Relaxed structures from a DFT study of these cases:
- Mo(C6H6)2 adsorbed on a full inhibitor layer of acetic acid (bound by AcOH → C2H3O2* + ½ H2; 5.6 per nm²) on bare TiN(100)
- the reaction [C2H3O2]* + Mo(C6H6)2 → [C2H3O2]Mo(C6H6)* + C6H6 at a full inhibitor layer of acetic acid (bound by AcOH → C2H3O2* + ½ H2; 5.6 per nm²) on bare TiN(100)
- the reaction Mo(C6H6)2 → C12H11Mo* + H* (by C-H scission, on the surface's metal atoms) at a full inhibitor layer of acetic acid (bound by AcOH → C2H3O2* + ½ H2; 5.6 per nm²) on bare TiN(100)
- Mo(C6H6)2 adsorbed on a full inhibitor layer of acetic acid (bound by AcOH → C2H3O2* + ½ H2; 5.6 per nm²), less one molecule per cell, on bare TiN(100)
- the reaction [C2H3O2]* + Mo(C6H6)2 → [C2H3O2]Mo(C6H6)* + C6H6 at a full inhibitor layer of acetic acid (bound by AcOH → C2H3O2* + ½ H2; 5.6 per nm²), less one molecule per cell, on bare TiN(100)

They can include metastable forms and reference structures, such as a clean host or a free molecule. Learned potentials proposed many of the starting structures, and made any amorphous part.

A slab (C26H36MoN80O20Ti80), relaxed in r2SCAN+rVV10 with the first 80 atoms held:
243
Lattice="13.3585 0 0 0 13.3585 0 0 0 30" pbc="T T F"
N 0 0 6
N 6.679 0 6
Ti 4.676 0.668 6
Ti 11.355 0.668 6
N 2.672 1.336 6
N 9.351 1.336 6
Ti 0.668 2.004 6
Ti 7.347 2.004 6
N 5.343 2.672 6
N 12.023 2.672 6
Ti 3.34 3.34 6
Ti 10.019 3.34 6
N 1.336 4.008 6
N 8.015 4.008 6
Ti 6.011 4.676 6
Ti 12.691 4.676 6
N 4.008 5.343 6
N 10.687 5.343 6
Ti 2.004 6.011 6
Ti 8.683 6.011 6
N 0 6.679 6
N 6.679 6.679 6
Ti 4.676 7.347 6
Ti 11.355 7.347 6
N 2.672 8.015 6
N 9.351 8.015 6
Ti 0.668 8.683 6
Ti 7.347 8.683 6
N 5.343 9.351 6
N 12.023 9.351 6
Ti 3.34 10.019 6
Ti 10.019 10.019 6
N 1.336 10.687 6
N 8.015 10.687 6
Ti 6.011 11.355 6
Ti 12.691 11.355 6
N 4.008 12.023 6
N 10.687 12.023 6
Ti 2.004 12.691 6
Ti 8.683 12.691 6
Ti 0 0 8.112
Ti 6.679 0 8.112
N 4.676 0.668 8.112
N 11.355 0.668 8.112
Ti 2.672 1.336 8.112
Ti 9.351 1.336 8.112
N 0.668 2.004 8.112
N 7.347 2.004 8.112
Ti 5.343 2.672 8.112
Ti 12.023 2.672 8.112
N 3.34 3.34 8.112
N 10.019 3.34 8.112
Ti 1.336 4.008 8.112
Ti 8.015 4.008 8.112
N 6.011 4.676 8.112
N 12.691 4.676 8.112
Ti 4.008 5.343 8.112
Ti 10.687 5.343 8.112
N 2.004 6.011 8.112
N 8.683 6.011 8.112
Ti 0 6.679 8.112
Ti 6.679 6.679 8.112
N 4.676 7.347 8.112
N 11.355 7.347 8.112
Ti 2.672 8.015 8.112
Ti 9.351 8.015 8.112
N 0.668 8.683 8.112
N 7.347 8.683 8.112
Ti 5.343 9.351 8.112
Ti 12.023 9.351 8.112
N 3.34 10.019 8.112
N 10.019 10.019 8.112
Ti 1.336 10.687 8.112
Ti 8.015 10.687 8.112
N 6.011 11.355 8.112
N 12.691 11.355 8.112
Ti 4.008 12.023 8.112
Ti 10.687 12.023 8.112
N 2.004 12.691 8.112
N 8.683 12.691 8.112
Ti 4.68 0.663 10.24
Ti 11.349 0.658 10.231
Ti 0.661 2.002 10.218
Ti 7.361 1.99 10.231
N 12.02 2.671 10.246
Ti 3.34 3.34 10.216
Ti 10.019 3.338 10.226
N 1.334 4.008 10.247
Ti 6.014 4.673 10.205
Ti 12.689 4.68 10.226
N 4.005 5.347 10.238
Ti 1.997 6.015 10.215
Ti 8.679 6.007 10.224
Ti 11.358 7.345 10.219
Ti 4.664 7.357 10.219
Ti 0.67 8.691 10.222
Ti 7.345 8.679 10.231
N 12.02 9.352 10.246
Ti 3.345 10.031 10.237
Ti 10.01 10.014 10.224
Ti 6.013 11.362 10.225
Ti 12.69 11.358 10.221
Ti 2.018 12.697 10.227
N 6.684 0 10.271
N 2.674 1.341 10.257
N 9.357 1.33 10.273
N 5.349 2.667 10.251
N 8.016 4.001 10.251
N 10.686 5.343 10.253
N 0 6.682 10.254
N 6.673 6.679 10.254
N 2.667 8.024 10.256
N 9.349 8.008 10.256
N 5.343 9.354 10.257
N 1.34 10.693 10.257
N 8.013 10.685 10.263
N 4.012 12.026 10.272
N 10.682 12.016 10.264
Ti 8.682 12.688 10.258
N 0.003 13.357 10.255
N 6.008 4.676 12.229
N 6.022 11.354 12.248
N 11.372 0.635 12.308
N 4.665 0.703 12.319
N 0.644 1.996 12.275
N 7.37 1.984 12.299
Ti 5.358 2.685 12.348
Ti 12.032 2.677 12.345
N 3.363 3.356 12.289
N 10.011 3.366 12.29
Ti 1.331 4.017 12.35
N 12.691 4.683 12.343
Ti 3.993 5.336 12.326
N 2.008 5.995 12.281
N 8.649 5.993 12.298
N 4.651 7.374 12.278
N 11.375 7.356 12.283
N 7.352 8.637 12.288
N 0.656 8.717 12.284
Ti 12.024 9.348 12.343
N 9.991 9.991 12.287
N 12.692 11.353 12.252
N 2.036 12.712 12.285
Ti 6.697 0.009 12.405
Ti 9.383 1.328 12.401
Ti 2.673 1.369 12.363
Ti 8.017 4.001 12.351
Ti 10.687 5.348 12.363
Ti 0.007 6.678 12.367
Ti 6.65 6.657 12.359
Ti 2.658 8.028 12.367
Ti 9.339 7.986 12.364
Ti 5.333 9.353 12.365
N 3.342 10.028 12.372
Ti 1.342 10.707 12.366
Ti 8.007 10.677 12.375
Ti 4.023 12.023 12.447
Ti 10.681 11.992 12.382
N 8.688 12.682 12.418
Ti 13.35 13.352 12.36
O 11.792 2.583 14.344
O 4.196 5.534 14.334
O 9.755 1.644 14.442
O 2.413 1.708 14.391
O 5.659 2.934 14.36
O 1.447 3.734 14.357
O 7.688 3.897 14.388
O 10.536 5.652 14.378
O 6.206 6.522 14.411
O 0.297 6.883 14.375
O 9.525 7.662 14.4
O 2.305 7.894 14.393
O 5.701 9.404 14.38
O 11.885 9.602 14.353
O 7.734 10.351 14.395
O 1.211 11.063 14.397
O 10.87 11.606 14.425
O 4.347 12.138 14.391
O 0.203 13.072 14.378
O 6.321 13.352 14.433
C 1.85 2.695 14.948
C 6.629 3.497 14.945
C 5.094 6.202 14.922
C 6.83 9.626 14.909
C 10.743 2.24 14.961
C 10.084 6.677 14.965
C 1.27 7.442 14.958
C 11.391 10.592 14.968
C 0.79 12.113 14.959
C 5.131 13.006 14.975
H 9.378 13.072 15.728
H 4.625 1.609 15.752
H 7.164 7.853 15.925
C 4.516 0.554 15.994
H 3.481 0.268 16.113
H 4.437 7.706 16.207
C 7.116 8.909 16.193
C 4.76 6.667 16.31
C 1.584 2.621 16.424
C 10.693 2.607 16.417
C 6.469 3.712 16.424
C 1.146 7.602 16.447
C 1.003 12.256 16.44
H 0.621 2.115 16.545
C 10.278 6.733 16.453
C 11.46 10.516 16.468
Mo 6.593 12.716 16.521
H 9.809 3.225 16.586
H 5.517 4.21 16.608
H 11.302 7.076 16.627
H 0.347 8.324 16.632
H 8.059 9.208 16.629
H 8.871 10.851 16.611
C 8.756 12.984 16.609
H 1.661 13.109 16.604
H 8.245 1.735 16.68
H 11.585 3.168 16.685
H 3.934 6.082 16.71
H 1.501 3.622 16.843
H 7.291 4.295 16.836
H 10.821 9.696 16.801
H 12.479 10.265 16.76
H 2.346 2.044 16.943
H 6.412 2.74 16.912
H 10.183 5.738 16.885
H 0.845 6.655 16.895
H 9.585 7.43 16.918
H 2.071 7.965 16.887
H 6.297 9.048 16.898
H 1.451 11.36 16.863
H 11.139 11.441 16.939
H 0.059 12.492 16.931
H 4.997 0.432 17.029
H 10.597 1.714 17.036
H 5.621 6.636 16.974
C 8.083 0.771 17.131
C 8.459 11.701 17.126
C 7.159 0.605 18.214
C 7.486 11.528 18.161
H 7.217 10.538 18.503
H 6.602 1.458 18.583
C 6.869 12.666 18.738
H 6.096 12.543 19.485

A slab (C30H39MoN80O18Ti80), relaxed in r2SCAN+rVV10 with the first 80 atoms held:
248
Lattice="13.3585 0 0 0 13.3585 0 0 0 27.5" pbc="T T F"
N 0 0 6
N 6.679 0 6
Ti 4.676 0.668 6
Ti 11.355 0.668 6
N 2.672 1.336 6
N 9.351 1.336 6
Ti 0.668 2.004 6
Ti 7.347 2.004 6
N 5.343 2.672 6
N 12.023 2.672 6
Ti 3.34 3.34 6
Ti 10.019 3.34 6
N 1.336 4.008 6
N 8.015 4.008 6
Ti 6.011 4.676 6
Ti 12.691 4.676 6
N 4.008 5.343 6
N 10.687 5.343 6
Ti 2.004 6.011 6
Ti 8.683 6.011 6
N 0 6.679 6
N 6.679 6.679 6
Ti 4.676 7.347 6
Ti 11.355 7.347 6
N 2.672 8.015 6
N 9.351 8.015 6
Ti 0.668 8.683 6
Ti 7.347 8.683 6
N 5.343 9.351 6
N 12.023 9.351 6
Ti 3.34 10.019 6
Ti 10.019 10.019 6
N 1.336 10.687 6
N 8.015 10.687 6
Ti 6.011 11.355 6
Ti 12.691 11.355 6
N 4.008 12.023 6
N 10.687 12.023 6
Ti 2.004 12.691 6
Ti 8.683 12.691 6
Ti 0 0 8.112
Ti 6.679 0 8.112
N 4.676 0.668 8.112
N 11.355 0.668 8.112
Ti 2.672 1.336 8.112
Ti 9.351 1.336 8.112
N 0.668 2.004 8.112
N 7.347 2.004 8.112
Ti 5.343 2.672 8.112
Ti 12.023 2.672 8.112
N 3.34 3.34 8.112
N 10.019 3.34 8.112
Ti 1.336 4.008 8.112
Ti 8.015 4.008 8.112
N 6.011 4.676 8.112
N 12.691 4.676 8.112
Ti 4.008 5.343 8.112
Ti 10.687 5.343 8.112
N 2.004 6.011 8.112
N 8.683 6.011 8.112
Ti 0 6.679 8.112
Ti 6.679 6.679 8.112
N 4.676 7.347 8.112
N 11.355 7.347 8.112
Ti 2.672 8.015 8.112
Ti 9.351 8.015 8.112
N 0.668 8.683 8.112
N 7.347 8.683 8.112
Ti 5.343 9.351 8.112
Ti 12.023 9.351 8.112
N 3.34 10.019 8.112
N 10.019 10.019 8.112
Ti 1.336 10.687 8.112
Ti 8.015 10.687 8.112
N 6.011 11.355 8.112
N 12.691 11.355 8.112
Ti 4.008 12.023 8.112
Ti 10.687 12.023 8.112
N 2.004 12.691 8.112
N 8.683 12.691 8.112
Ti 11.367 0.643 10.241
Ti 4.672 0.669 10.218
N 9.355 1.332 10.239
Ti 0.677 2.001 10.226
Ti 7.341 2 10.214
N 5.342 2.673 10.242
N 12.022 2.67 10.246
Ti 3.339 3.349 10.218
Ti 10.011 3.36 10.236
Ti 6.018 4.678 10.21
Ti 12.697 4.689 10.244
Ti 1.998 6.012 10.226
Ti 8.681 6.004 10.229
Ti 11.355 7.337 10.233
Ti 4.666 7.357 10.222
Ti 0.664 8.685 10.226
Ti 7.349 8.678 10.228
Ti 3.345 10.024 10.23
Ti 10.018 10.017 10.227
N 1.34 10.689 10.249
Ti 6.014 11.355 10.215
Ti 12.69 11.359 10.22
Ti 2.004 12.699 10.223
Ti 8.68 12.672 10.231
N 0.004 0 10.263
N 2.674 1.342 10.252
N 1.333 4.007 10.262
N 8.014 4.003 10.256
N 4.007 5.349 10.251
N 10.688 5.344 10.264
N 0.001 6.683 10.263
N 6.676 6.681 10.254
N 2.667 8.02 10.258
N 9.352 8.008 10.261
N 12.02 9.35 10.259
N 5.345 9.353 10.256
N 8.015 10.679 10.253
N 4.009 12.025 10.254
N 10.685 12.017 10.257
N 6.681 13.357 10.25
Ti 9.354 1.323 12.229
Ti 12.019 2.667 12.237
N 6.004 4.678 12.234
N 6.015 11.358 12.244
N 4.671 0.702 12.279
N 0.645 1.991 12.306
N 7.363 1.975 12.29
Ti 5.352 2.667 12.339
N 3.364 3.36 12.284
N 2.014 5.991 12.293
N 8.651 5.991 12.304
N 4.656 7.381 12.282
N 11.377 7.359 12.298
N 7.356 8.648 12.293
N 0.655 8.716 12.291
N 9.992 9.997 12.292
Ti 1.345 10.685 12.347
N 12.691 11.358 12.253
N 2.041 12.71 12.279
N 11.358 0.667 12.397
Ti 2.673 1.361 12.361
N 10.015 3.327 12.386
Ti 1.338 4.004 12.38
Ti 8.005 3.991 12.37
N 12.691 4.667 12.38
Ti 4.01 5.343 12.352
Ti 10.679 5.336 12.382
Ti 0.005 6.68 12.381
Ti 6.669 6.671 12.36
Ti 2.665 8.028 12.369
Ti 9.344 7.991 12.372
Ti 5.344 9.363 12.365
Ti 12.016 9.366 12.368
N 3.348 10.028 12.353
Ti 8.019 10.676 12.361
Ti 4.017 12.044 12.363
Ti 10.686 12.024 12.373
N 8.682 12.689 12.366
Ti 0.006 13.342 12.383
Ti 6.684 13.353 12.357
O 1.283 10.968 14.348
O 2.616 1.706 14.392
O 5.589 2.854 14.356
O 1.572 3.698 14.406
O 7.578 3.896 14.381
O 4.281 5.59 14.373
O 10.539 5.681 14.408
O 6.282 6.61 14.39
O 0.302 6.906 14.394
O 9.518 7.686 14.41
O 2.316 7.907 14.392
O 5.697 9.525 14.397
O 11.812 9.674 14.406
O 7.729 10.486 14.38
O 10.789 11.676 14.397
O 4.32 12.284 14.387
O 0.36 13.009 14.413
O 6.344 13.257 14.377
H 9.631 1.805 14.882
C 6.523 3.478 14.938
C 5.183 6.287 14.927
C 1.029 12.064 14.926
C 2.224 2.766 14.962
C 10.099 6.718 14.981
C 1.268 7.494 14.963
C 6.736 9.963 14.963
C 11.188 10.621 14.967
C 5.287 12.872 14.953
H 12.868 1.717 15.562
C 9.345 1.891 15.928
H 9.774 4.006 15.984
H 8.861 13.149 16.136
H 4.488 7.813 16.155
C 4.898 6.81 16.303
H 2.604 11.8 16.287
C 1.593 12.202 16.311
C 2.576 2.922 16.413
C 6.334 3.738 16.403
C 1.118 7.766 16.432
C 10.85 10.462 16.423
H 12.302 12.838 16.431
C 5.161 13.141 16.425
H 3.64 2.72 16.527
C 10.326 6.831 16.462
H 0.471 8.643 16.522
C 6.83 9.841 16.459
H 10 9.776 16.47
H 4.34 0.49 16.561
C 8.925 0.746 16.645
C 12.685 1.591 16.622
C 9.447 3.153 16.564
H 5.298 4.017 16.585
H 11.173 7.507 16.602
H 1.59 13.236 16.643
H 7.399 8.933 16.674
H 6.082 0.201 16.824
H 2.336 3.923 16.765
H 7.01 4.512 16.753
H 4.152 6.199 16.807
H 10.577 5.866 16.898
H 0.626 6.929 16.926
H 5.81 6.891 16.89
H 2.077 7.991 16.893
H 5.845 9.749 16.911
H 7.375 10.689 16.872
H 10.563 11.413 16.866
H 2.028 2.188 17.006
H 6.541 2.818 16.954
H 9.458 7.27 16.954
H 11.678 10.007 16.968
H 1.004 11.602 17.008
H 4.893 12.226 16.955
C 12.379 0.302 17.127
H 12.926 3.69 17.103
C 12.725 2.702 17.501
Mo 10.713 1.688 17.709
C 9.123 3.271 17.939
C 8.603 0.869 18.022
H 9.204 4.231 18.437
C 12.144 0.113 18.512
H 8.295 13.354 18.587
C 8.698 2.13 18.668
C 12.474 2.518 18.886
H 11.907 12.485 18.894
C 12.187 1.224 19.392
H 12.486 3.37 19.555
H 8.462 2.217 19.723
H 11.99 1.088 20.448

A slab (C30H39MoN80O18Ti80), relaxed in r2SCAN+rVV10 with the first 80 atoms held:
248
Lattice="13.3585 0 0 0 13.3585 0 0 0 27.5" pbc="T T F"
N 0 0 6
N 6.679 0 6
Ti 4.676 0.668 6
Ti 11.355 0.668 6
N 2.672 1.336 6
N 9.351 1.336 6
Ti 0.668 2.004 6
Ti 7.347 2.004 6
N 5.343 2.672 6
N 12.023 2.672 6
Ti 3.34 3.34 6
Ti 10.019 3.34 6
N 1.336 4.008 6
N 8.015 4.008 6
Ti 6.011 4.676 6
Ti 12.691 4.676 6
N 4.008 5.343 6
N 10.687 5.343 6
Ti 2.004 6.011 6
Ti 8.683 6.011 6
N 0 6.679 6
N 6.679 6.679 6
Ti 4.676 7.347 6
Ti 11.355 7.347 6
N 2.672 8.015 6
N 9.351 8.015 6
Ti 0.668 8.683 6
Ti 7.347 8.683 6
N 5.343 9.351 6
N 12.023 9.351 6
Ti 3.34 10.019 6
Ti 10.019 10.019 6
N 1.336 10.687 6
N 8.015 10.687 6
Ti 6.011 11.355 6
Ti 12.691 11.355 6
N 4.008 12.023 6
N 10.687 12.023 6
Ti 2.004 12.691 6
Ti 8.683 12.691 6
Ti 0 0 8.112
Ti 6.679 0 8.112
N 4.676 0.668 8.112
N 11.355 0.668 8.112
Ti 2.672 1.336 8.112
Ti 9.351 1.336 8.112
N 0.668 2.004 8.112
N 7.347 2.004 8.112
Ti 5.343 2.672 8.112
Ti 12.023 2.672 8.112
N 3.34 3.34 8.112
N 10.019 3.34 8.112
Ti 1.336 4.008 8.112
Ti 8.015 4.008 8.112
N 6.011 4.676 8.112
N 12.691 4.676 8.112
Ti 4.008 5.343 8.112
Ti 10.687 5.343 8.112
N 2.004 6.011 8.112
N 8.683 6.011 8.112
Ti 0 6.679 8.112
Ti 6.679 6.679 8.112
N 4.676 7.347 8.112
N 11.355 7.347 8.112
Ti 2.672 8.015 8.112
Ti 9.351 8.015 8.112
N 0.668 8.683 8.112
N 7.347 8.683 8.112
Ti 5.343 9.351 8.112
Ti 12.023 9.351 8.112
N 3.34 10.019 8.112
N 10.019 10.019 8.112
Ti 1.336 10.687 8.112
Ti 8.015 10.687 8.112
N 6.011 11.355 8.112
N 12.691 11.355 8.112
Ti 4.008 12.023 8.112
Ti 10.687 12.023 8.112
N 2.004 12.691 8.112
N 8.683 12.691 8.112
Ti 11.363 0.645 10.245
Ti 4.673 0.671 10.223
N 9.356 1.331 10.249
Ti 0.674 2 10.227
Ti 7.345 1.999 10.221
N 5.343 2.673 10.246
Ti 3.339 3.348 10.222
Ti 10.013 3.355 10.235
Ti 6.013 4.678 10.208
Ti 12.695 4.685 10.245
Ti 1.999 6.011 10.224
Ti 8.68 6.004 10.225
Ti 11.358 7.337 10.222
Ti 4.664 7.358 10.222
Ti 0.67 8.685 10.223
Ti 7.346 8.68 10.224
N 12.022 9.349 10.249
Ti 3.345 10.027 10.234
Ti 10.016 10.016 10.223
Ti 6.013 11.357 10.217
Ti 12.692 11.359 10.221
Ti 2.007 12.699 10.227
Ti 8.682 12.674 10.238
N 0.003 0 10.262
N 6.682 -0.001 10.252
N 2.674 1.343 10.255
N 12.021 2.669 10.251
N 1.333 4.007 10.259
N 8.012 4.003 10.25
N 4.006 5.349 10.251
N 10.687 5.343 10.257
N 0.002 6.681 10.259
N 6.674 6.682 10.252
N 2.668 8.02 10.258
N 9.351 8.008 10.254
N 5.343 9.354 10.256
N 1.341 10.691 10.253
N 8.014 10.681 10.253
N 4.009 12.027 10.258
N 10.686 12.015 10.263
N 6.002 4.68 12.232
N 6.014 11.359 12.248
N 4.672 0.705 12.288
Ti 9.363 1.32 12.256
N 0.645 1.99 12.303
N 7.363 1.979 12.302
Ti 5.351 2.673 12.345
Ti 12.014 2.669 12.256
N 3.364 3.361 12.293
N 2.015 5.991 12.291
N 8.65 5.994 12.296
N 4.656 7.38 12.284
N 11.377 7.357 12.283
N 7.355 8.649 12.289
N 0.659 8.713 12.289
Ti 12.031 9.344 12.346
N 9.992 9.987 12.281
N 12.694 11.352 12.253
N 2.041 12.711 12.286
N 11.357 0.66 12.393
Ti 2.673 1.363 12.363
N 10.011 3.337 12.354
Ti 1.336 4.003 12.372
Ti 8.001 3.996 12.35
N 12.689 4.669 12.382
Ti 4.01 5.345 12.353
Ti 10.684 5.349 12.367
Ti 0.008 6.672 12.377
Ti 6.668 6.673 12.356
Ti 2.662 8.03 12.372
Ti 9.341 7.998 12.359
Ti 5.341 9.361 12.365
N 3.346 10.031 12.361
Ti 1.348 10.696 12.356
Ti 8.013 10.675 12.362
Ti 4.021 12.047 12.37
Ti 10.689 12.001 12.38
N 8.686 12.683 12.373
Ti 13.356 13.349 12.379
Ti 6.688 13.356 12.356
O 2.585 1.71 14.411
O 5.604 2.862 14.39
O 1.526 3.696 14.396
O 7.584 3.922 14.367
O 4.29 5.582 14.377
O 10.524 5.712 14.38
O 6.291 6.602 14.389
O 0.305 6.884 14.388
O 9.464 7.692 14.403
O 2.312 7.899 14.395
O 5.688 9.518 14.393
O 11.859 9.563 14.373
O 7.719 10.484 14.383
O 1.268 10.995 14.38
O 10.792 11.535 14.388
O 4.332 12.303 14.407
O 0.306 13.021 14.389
O 6.364 13.265 14.383
C 5.202 6.261 14.933
C 11.2 10.479 14.944
C 0.936 12.076 14.943
C 2.138 2.751 14.972
C 6.572 3.442 14.957
C 9.975 6.686 14.97
C 1.265 7.473 14.962
C 6.719 9.972 14.963
C 5.304 12.889 14.962
H 9.662 3.766 15.052
H 8.349 1.636 15.287
C 10.156 2.859 15.351
C 9.414 1.658 15.485
H 12.117 3.786 15.464
C 11.555 2.865 15.579
C 10.056 0.474 15.913
C 12.195 1.672 15.995
H 9.484 12.92 16.003
C 11.444 0.486 16.169
H 13.261 1.662 16.177
H 4.443 7.714 16.214
C 4.937 6.745 16.328
H 2.345 12.789 16.296
C 2.383 2.914 16.446
C 1.115 7.737 16.432
H 9.937 9.624 16.369
C 10.834 10.25 16.383
C 1.385 12.27 16.362
C 5.183 13.206 16.426
H 4.607 0.775 16.497
H 3.32 3.47 16.546
C 6.556 3.573 16.453
C 9.959 6.628 16.471
H 0.582 8.688 16.521
C 6.783 9.885 16.463
H 11.94 12.936 16.477
H 6.709 4.619 16.722
H 7.315 8.963 16.714
H 9.915 5.589 16.8
H 10.895 7.061 16.835
H 6.164 0.014 16.869
H 2.491 1.95 16.941
H 7.406 3.016 16.857
H 5.626 3.201 16.877
H 1.589 3.503 16.905
H 4.263 6.071 16.855
H 5.863 6.893 16.88
H 0.516 6.96 16.903
H 9.129 7.206 16.874
H 2.083 7.839 16.917
H 11.62 9.701 16.899
H 5.785 9.836 16.894
H 7.347 10.724 16.868
H 10.6 11.178 16.9
H 1.546 11.312 16.854
H 0.696 12.895 16.927
H 4.641 12.423 16.953
Mo 10.507 2.089 17.476
H 8.748 4.348 18.603
H 11.211 4.754 18.804
C 9.414 3.532 18.861
H 7.826 2.053 18.984
C 10.808 3.764 18.979
C 8.891 2.232 19.076
C 11.678 2.696 19.318
C 9.759 1.163 19.408
H 12.744 2.869 19.399
C 11.153 1.396 19.531
H 9.361 0.168 19.565
H 11.82 0.578 19.776

A slab (C18H27N80O18Ti80), relaxed in r2SCAN+rVV10 with the first 80 atoms held:
223
Lattice="13.3585 0 0 0 13.3585 0 0 0 25" pbc="T T F"
N 0 0 6
N 6.679 0 6
Ti 4.676 0.668 6
Ti 11.355 0.668 6
N 2.672 1.336 6
N 9.351 1.336 6
Ti 0.668 2.004 6
Ti 7.347 2.004 6
N 5.343 2.672 6
N 12.023 2.672 6
Ti 3.34 3.34 6
Ti 10.019 3.34 6
N 1.336 4.008 6
N 8.015 4.008 6
Ti 6.011 4.676 6
Ti 12.691 4.676 6
N 4.008 5.343 6
N 10.687 5.343 6
Ti 2.004 6.011 6
Ti 8.683 6.011 6
N 0 6.679 6
N 6.679 6.679 6
Ti 4.676 7.347 6
Ti 11.355 7.347 6
N 2.672 8.015 6
N 9.351 8.015 6
Ti 0.668 8.683 6
Ti 7.347 8.683 6
N 5.343 9.351 6
N 12.023 9.351 6
Ti 3.34 10.019 6
Ti 10.019 10.019 6
N 1.336 10.687 6
N 8.015 10.687 6
Ti 6.011 11.355 6
Ti 12.691 11.355 6
N 4.008 12.023 6
N 10.687 12.023 6
Ti 2.004 12.691 6
Ti 8.683 12.691 6
Ti 0 0 8.112
Ti 6.679 0 8.112
N 4.676 0.668 8.112
N 11.355 0.668 8.112
Ti 2.672 1.336 8.112
Ti 9.351 1.336 8.112
N 0.668 2.004 8.112
N 7.347 2.004 8.112
Ti 5.343 2.672 8.112
Ti 12.023 2.672 8.112
N 3.34 3.34 8.112
N 10.019 3.34 8.112
Ti 1.336 4.008 8.112
Ti 8.015 4.008 8.112
N 6.011 4.676 8.112
N 12.691 4.676 8.112
Ti 4.008 5.343 8.112
Ti 10.687 5.343 8.112
N 2.004 6.011 8.112
N 8.683 6.011 8.112
Ti 0 6.679 8.112
Ti 6.679 6.679 8.112
N 4.676 7.347 8.112
N 11.355 7.347 8.112
Ti 2.672 8.015 8.112
Ti 9.351 8.015 8.112
N 0.668 8.683 8.112
N 7.347 8.683 8.112
Ti 5.343 9.351 8.112
Ti 12.023 9.351 8.112
N 3.34 10.019 8.112
N 10.019 10.019 8.112
Ti 1.336 10.687 8.112
Ti 8.015 10.687 8.112
N 6.011 11.355 8.112
N 12.691 11.355 8.112
Ti 4.008 12.023 8.112
Ti 10.687 12.023 8.112
N 2.004 12.691 8.112
N 8.683 12.691 8.112
Ti 11.365 0.642 10.232
Ti 4.672 0.67 10.223
N 9.354 1.331 10.238
Ti 0.68 2.003 10.22
Ti 7.338 1.998 10.214
N 5.344 2.672 10.249
N 12.022 2.671 10.241
Ti 3.345 3.349 10.222
Ti 10.012 3.361 10.228
Ti 6.02 4.676 10.213
Ti 12.699 4.691 10.241
Ti 2.001 6.013 10.228
Ti 8.683 6.003 10.226
Ti 11.357 7.338 10.23
Ti 4.665 7.356 10.225
Ti 0.667 8.687 10.231
Ti 7.348 8.678 10.227
Ti 3.341 10.025 10.236
Ti 10.017 10.016 10.226
Ti 6.01 11.353 10.217
Ti 12.691 11.358 10.22
Ti 2.003 12.699 10.226
Ti 8.676 12.669 10.23
N 0.003 0.001 10.255
N 2.675 1.343 10.253
N 1.336 4.009 10.26
N 8.015 4.001 10.253
N 4.009 5.349 10.252
N 10.689 5.344 10.262
N 0.003 6.684 10.263
N 6.676 6.68 10.254
N 2.667 8.021 10.261
N 9.352 8.008 10.258
N 5.342 9.352 10.257
N 12.02 9.35 10.257
N 1.339 10.692 10.258
N 8.013 10.678 10.255
N 4.007 12.025 10.256
N 10.683 12.016 10.257
N 6.678 13.355 10.253
Ti 9.357 1.319 12.224
Ti 12.018 2.672 12.229
N 6.014 4.672 12.244
N 6.011 11.355 12.248
N 12.688 11.36 12.25
N 4.67 0.703 12.285
N 0.644 1.995 12.295
N 7.364 1.969 12.284
N 3.369 3.36 12.292
N 2.016 5.991 12.295
N 8.655 5.987 12.299
N 4.659 7.378 12.29
N 11.378 7.36 12.295
N 7.356 8.645 12.29
N 0.655 8.72 12.297
N 9.989 9.995 12.289
N 2.034 12.716 12.289
Ti 13.351 0.002 12.37
N 11.352 0.67 12.38
Ti 2.676 1.359 12.362
Ti 5.36 2.678 12.353
N 10.021 3.325 12.367
Ti 1.341 4.003 12.375
Ti 8.019 3.988 12.362
N 12.692 4.668 12.374
Ti 4.011 5.347 12.354
Ti 10.684 5.338 12.383
Ti 0.007 6.678 12.382
Ti 6.671 6.664 12.36
Ti 2.663 8.033 12.375
Ti 9.344 7.992 12.37
Ti 5.341 9.356 12.368
Ti 12.019 9.362 12.364
N 3.341 10.031 12.366
Ti 1.341 10.707 12.369
Ti 8.013 10.674 12.366
Ti 4.012 12.039 12.365
Ti 10.682 12.018 12.373
N 8.68 12.686 12.365
Ti 6.679 13.351 12.362
O 2.588 1.695 14.395
O 5.673 2.828 14.394
O 1.542 3.687 14.395
O 7.713 3.775 14.382
O 4.305 5.544 14.375
O 10.534 5.684 14.394
O 6.32 6.541 14.388
O 0.311 6.891 14.392
O 9.5 7.681 14.397
O 2.327 7.89 14.396
O 5.693 9.489 14.391
O 11.825 9.66 14.393
O 7.72 10.463 14.383
O 1.209 11.05 14.387
O 10.801 11.661 14.387
O 4.305 12.267 14.384
O 0.209 13.063 14.387
O 6.331 13.24 14.387
C 5.26 6.142 14.95
C 2.148 2.735 14.965
C 6.707 3.275 14.965
C 10.067 6.705 14.972
C 1.29 7.449 14.968
C 6.737 9.916 14.961
C 11.235 10.624 14.963
C 0.78 12.09 14.961
C 5.277 12.836 14.957
C 2.404 2.865 16.439
C 5.099 6.44 16.412
C 6.839 9.737 16.449
C 11.001 10.516 16.442
C 1 12.197 16.443
C 5.153 13.076 16.434
C 6.778 3.188 16.464
C 10.241 6.787 16.461
H 4.653 7.437 16.475
C 1.176 7.638 16.453
H 4.596 0.651 16.557
H 3.46 3.123 16.556
H 11.161 7.349 16.642
H 0.501 8.483 16.615
H 7.348 8.784 16.621
H 10.036 10.018 16.571
H 1.983 12.655 16.582
H 7.374 2.308 16.724
H 2.23 1.914 16.943
H 5.787 3.076 16.9
H 1.793 3.653 16.873
H 7.287 4.063 16.865
H 4.423 5.729 16.884
H 10.35 5.795 16.893
H 6.064 6.465 16.915
H 0.729 6.757 16.912
H 9.416 7.33 16.918
H 2.142 7.868 16.896
H 5.852 9.688 16.904
H 11.768 9.907 16.917
H 7.438 10.532 16.89
H 1.019 11.21 16.902
H 10.942 11.502 16.898
H 4.585 12.275 16.906
H 0.249 12.836 16.903
H 6.131 13.189 16.896
